Relaxed surfaces of S2In2Sb (P-3m1)

Miller indices refer to the conventional cell with roughly a = 3.9 Å, c = 21.2 Å. A slab's termination, or an adsorbate's site, needn't be the most stable one. Unless it was free, the lattice is the bulk crystal's, which may come from another functional.

A (0001) slab (4 In, 4 S and 2 Sb atoms), relaxed in r2SCAN+rVV10 with the first 5 atoms held:
10
Lattice="3.924 0 0 -1.962 3.3983 0 0 0 32.4216" pbc="T T F"
S 1.962 1.133 12.102
In 0 2.266 13.246
In 0 2.266 16.041
S 1.962 1.133 17.175
S 0 2.266 20.178
Sb 1.962 1.133 7.149
Sb 0 2.266 8.822
In 1.962 1.133 21.315
In 1.962 1.133 24.11
S 0 2.266 25.25

A (0001) slab (4 In, 4 S and 2 Sb atoms), relaxed in r2SCAN+rVV10:
10
Lattice="3.924 0 0 -1.962 3.3983 0 0 0 32.6754" pbc="T T F"
S 0 2.266 7.164
In 1.962 1.133 8.303
In 1.962 1.133 11.098
S 0 2.266 12.243
Sb 1.962 1.133 15.501
Sb 0 2.266 17.175
S 1.962 1.133 20.432
In 0 2.266 21.577
In 0 2.266 24.372
S 1.962 1.133 25.511
